Relaxed structures from a DFT study of CH2N adsorbed on Si-terminated C54-TiSi2(111)

They can include metastable forms and reference structures, such as a clean host or a free molecule. Learned potentials proposed many of the starting structures, and made any amorphous part.

A slab (CH2NSi48Ti24), relaxed in rev-vdW-DF2 with the first 30 atoms held:
76
Lattice="11.8869 0 0 -3.2621 11.4608 0 0 0 22.5" pbc="T T F"
Si 0.07 2.651 6
Si 6.014 2.651 6
Si 2.945 6.471 6
Si 8.889 6.471 6
Si -0.123 10.292 6
Si 5.82 10.292 6
Si 3.042 1.896 6.934
Si 8.986 1.896 6.934
Si -0.026 5.716 6.934
Si 5.917 5.716 6.934
Si 2.849 9.536 6.934
Si 8.792 9.536 6.934
Ti 5.072 0.384 7.256
Ti 11.016 0.384 7.256
Ti 2.004 4.204 7.256
Ti 7.947 4.204 7.256
Ti -1.065 8.024 7.256
Ti 4.879 8.024 7.256
Ti -0.968 3.448 8.19
Ti 4.975 3.448 8.19
Ti 1.907 7.269 8.19
Ti 7.85 7.269 8.19
Ti -1.162 11.089 8.19
Ti 4.782 11.089 8.19
Si 1.062 1.936 8.512
Si 7.005 1.936 8.512
Si 3.937 5.757 8.512
Si 9.88 5.757 8.512
Si 0.868 9.577 8.512
Si 6.812 9.577 8.512
Si 6.865 5.028 9.443
Si 3.988 1.197 9.457
Si 9.944 1.207 9.463
Si 0.943 5.027 9.454
Si -2.146 8.838 9.463
Si 3.797 8.858 9.455
Si 2.924 3.446 9.728
Si 8.862 3.438 9.728
Si -0.156 7.261 9.721
Si 5.777 7.283 9.7
Si 2.724 11.093 9.728
Si 8.676 11.088 9.74
Si -0.037 2.691 10.54
Si 5.885 2.709 10.514
Si 2.826 6.535 10.538
Si -0.253 10.334 10.541
Si 5.699 10.347 10.541
Si 8.747 6.52 10.623
Ti 1.994 1.174 11.145
Ti 7.932 1.19 11.122
Ti -1.058 4.979 11.102
Ti 4.854 5.003 11.089
Ti 1.792 8.826 11.122
Ti 7.729 8.826 11.112
Ti 4.94 0.437 11.91
Ti 10.883 0.445 11.903
Ti 1.877 4.264 11.89
Ti 7.801 4.276 11.94
Ti -1.177 8.087 11.902
Ti 4.737 8.088 11.878
Si 3.848 2.767 12.245
Si 0.779 6.558 12.228
Si 6.68 6.589 12.241
Si 9.764 2.748 12.259
Si -2.339 10.36 12.282
Si 3.631 10.38 12.251
Si 6.199 2.571 12.842
Si 0.217 2.602 12.902
Si 3.118 6.398 12.895
Si 5.973 10.228 12.901
Si 0.01 10.261 12.901
Si 9.407 6.295 13.001
N 7.751 5.78 13.509
C 7.386 4.642 14.224
H 6.373 4.665 14.637
H 8.152 4.207 14.873

A slab (CH2NSi48Ti24), relaxed in rev-vdW-DF2 with the first 30 atoms held:
76
Lattice="11.8869 0 0 -3.2621 11.4608 0 0 0 22.5" pbc="T T F"
Si 0.07 2.651 6
Si 6.014 2.651 6
Si 2.945 6.471 6
Si 8.889 6.471 6
Si -0.123 10.292 6
Si 5.82 10.292 6
Si 3.042 1.896 6.934
Si 8.986 1.896 6.934
Si -0.026 5.716 6.934
Si 5.917 5.716 6.934
Si 2.849 9.536 6.934
Si 8.792 9.536 6.934
Ti 5.072 0.384 7.256
Ti 11.016 0.384 7.256
Ti 2.004 4.204 7.256
Ti 7.947 4.204 7.256
Ti -1.065 8.024 7.256
Ti 4.879 8.024 7.256
Ti -0.968 3.448 8.19
Ti 4.975 3.448 8.19
Ti 1.907 7.269 8.19
Ti 7.85 7.269 8.19
Ti -1.162 11.089 8.19
Ti 4.782 11.089 8.19
Si 1.062 1.936 8.512
Si 7.005 1.936 8.512
Si 3.937 5.757 8.512
Si 9.88 5.757 8.512
Si 0.868 9.577 8.512
Si 6.812 9.577 8.512
Si 9.938 1.216 9.444
Si 0.917 5.027 9.448
Si 4.006 1.21 9.466
Si 6.873 5.02 9.46
Si -2.134 8.848 9.458
Si 3.822 8.844 9.453
Si 2.93 3.453 9.739
Si 8.868 3.458 9.727
Si -0.148 7.28 9.722
Si 5.793 7.258 9.729
Si 2.724 11.074 9.733
Si 8.686 11.099 9.738
Si 5.899 2.682 10.539
Si 2.834 6.502 10.535
Si 8.76 6.536 10.535
Si 5.692 10.342 10.532
Si -0.078 2.744 10.614
Si -0.243 10.355 10.582
Ti -1.103 5.035 11.07
Ti 4.879 4.985 11.141
Ti 1.817 8.8 11.089
Ti 7.725 8.827 11.119
Ti 1.949 1.178 11.207
Ti 7.955 1.196 11.152
Ti 4.926 0.44 11.902
Ti 10.892 0.459 11.876
Ti 1.831 4.237 11.892
Ti 7.848 4.242 11.903
Ti -1.157 8.075 11.919
Ti 4.749 8.075 11.897
Si 0.76 6.529 12.229
Si 6.715 6.549 12.248
Si 3.789 2.728 12.301
Si 9.928 2.776 12.306
Si -2.264 10.279 12.252
Si 3.613 10.374 12.271
N 0.809 0.45 12.937
Si 6.135 2.626 12.893
Si 3.091 6.395 12.892
Si 9.06 6.4 12.889
Si 0.226 10.078 12.917
Si 5.96 10.254 12.888
Si 0.321 2.624 13.208
C 0.836 1.083 14.262
H 1.844 1.116 14.706
H 0.099 0.66 14.96

A slab (CH2NSi48Ti24), relaxed in rev-vdW-DF2 with the first 30 atoms held:
76
Lattice="11.8869 0 0 -3.2621 11.4608 0 0 0 22.5" pbc="T T F"
Si 0.07 2.651 6
Si 6.014 2.651 6
Si 2.945 6.471 6
Si 8.889 6.471 6
Si -0.123 10.292 6
Si 5.82 10.292 6
Si 3.042 1.896 6.934
Si 8.986 1.896 6.934
Si -0.026 5.716 6.934
Si 5.917 5.716 6.934
Si 2.849 9.536 6.934
Si 8.792 9.536 6.934
Ti 5.072 0.384 7.256
Ti 11.016 0.384 7.256
Ti 2.004 4.204 7.256
Ti 7.947 4.204 7.256
Ti -1.065 8.024 7.256
Ti 4.879 8.024 7.256
Ti -0.968 3.448 8.19
Ti 4.975 3.448 8.19
Ti 1.907 7.269 8.19
Ti 7.85 7.269 8.19
Ti -1.162 11.089 8.19
Ti 4.782 11.089 8.19
Si 1.062 1.936 8.512
Si 7.005 1.936 8.512
Si 3.937 5.757 8.512
Si 9.88 5.757 8.512
Si 0.868 9.577 8.512
Si 6.812 9.577 8.512
Si -2.147 8.848 9.449
Si 3.992 1.214 9.456
Si 9.939 1.211 9.452
Si 0.923 5.031 9.454
Si 6.874 5.029 9.457
Si 3.819 8.853 9.457
Si 2.92 3.458 9.727
Si 8.868 3.458 9.729
Si -0.165 7.272 9.71
Si 5.802 7.273 9.733
Si 8.675 11.095 9.717
Si 2.694 11.085 9.751
Si -0.061 2.711 10.535
Si 5.915 2.71 10.522
Si 2.839 6.502 10.535
Si 8.752 6.522 10.546
Si 5.735 10.352 10.511
Si -0.226 10.369 10.611
Ti 1.792 8.784 11.048
Ti 1.965 1.202 11.089
Ti 7.949 1.177 11.14
Ti -1.086 5.005 11.118
Ti 4.872 4.997 11.124
Ti 7.751 8.836 11.137
Ti 10.892 0.451 11.877
Ti 1.861 4.262 11.893
Ti 7.823 4.276 11.889
Ti -1.202 8.062 11.892
Ti 4.744 8.09 11.896
Ti 4.912 0.399 12.047
Si 3.808 2.749 12.24
Si 0.754 6.545 12.216
Si -2.247 10.427 12.237
Si 9.763 2.75 12.261
Si 6.694 6.569 12.261
Si 3.577 10.368 12.331
Si 0.217 2.599 12.893
Si 6.128 2.662 12.873
Si 3.081 6.439 12.898
Si 9.037 6.42 12.912
Si 5.929 10.276 12.873
Si 0.021 9.937 13.024
N 1.006 11.093 13.824
C 2.387 10.866 14.068
H 2.629 9.851 14.436
H 6.117 0.171 14.701

A slab (CH2NSi48Ti24), relaxed in rev-vdW-DF2 with the first 30 atoms held:
76
Lattice="11.8869 0 0 -3.2621 11.4608 0 0 0 22.5" pbc="T T F"
Si 0.07 2.651 6
Si 6.014 2.651 6
Si 2.945 6.471 6
Si 8.889 6.471 6
Si -0.123 10.292 6
Si 5.82 10.292 6
Si 3.042 1.896 6.934
Si 8.986 1.896 6.934
Si -0.026 5.716 6.934
Si 5.917 5.716 6.934
Si 2.849 9.536 6.934
Si 8.792 9.536 6.934
Ti 5.072 0.384 7.256
Ti 11.016 0.384 7.256
Ti 2.004 4.204 7.256
Ti 7.947 4.204 7.256
Ti -1.065 8.024 7.256
Ti 4.879 8.024 7.256
Ti -0.968 3.448 8.19
Ti 4.975 3.448 8.19
Ti 1.907 7.269 8.19
Ti 7.85 7.269 8.19
Ti -1.162 11.089 8.19
Ti 4.782 11.089 8.19
Si 1.062 1.936 8.512
Si 7.005 1.936 8.512
Si 3.937 5.757 8.512
Si 9.88 5.757 8.512
Si 0.868 9.577 8.512
Si 6.812 9.577 8.512
Si 3.999 1.213 9.461
Si 9.943 1.202 9.46
Si 0.935 5.03 9.456
Si 6.888 5.028 9.451
Si 3.798 8.834 9.458
Si -2.139 8.853 9.458
Si 8.868 3.446 9.728
Si 2.92 3.453 9.726
Si -0.153 7.28 9.713
Si 5.789 7.259 9.73
Si 2.728 11.089 9.733
Si 8.676 11.092 9.737
Si -0.052 2.704 10.528
Si 5.908 2.686 10.543
Si 8.772 6.527 10.54
Si 5.694 10.333 10.536
Si -0.246 10.362 10.532
Si 2.804 6.543 10.649
Ti 1.993 1.188 11.144
Ti 7.941 1.17 11.129
Ti -1.083 5.006 11.103
Ti 4.888 4.977 11.099
Ti 1.778 8.844 11.079
Ti 7.738 8.819 11.124
Ti 4.939 0.449 11.904
Ti 10.865 0.426 11.904
Ti 1.881 4.276 11.943
Ti 7.819 4.263 11.89
Ti -1.176 8.069 11.89
Ti 4.718 8.057 11.909
Si 3.848 2.748 12.226
Si 6.718 6.562 12.243
Si -2.316 10.372 12.25
Si 9.765 2.745 12.259
Si 0.829 6.625 12.311
Si 3.604 10.354 12.264
Si 0.214 2.565 12.878
Si 6.181 2.587 12.907
Si 9.062 6.398 12.896
Si 0.032 10.221 12.885
Si 5.943 10.215 12.893
Si 3.655 6.141 13.208
N 1.831 5.658 13.431
C 2.56 5.712 14.708
H 2.63 4.742 15.214
H 2.277 6.541 15.37
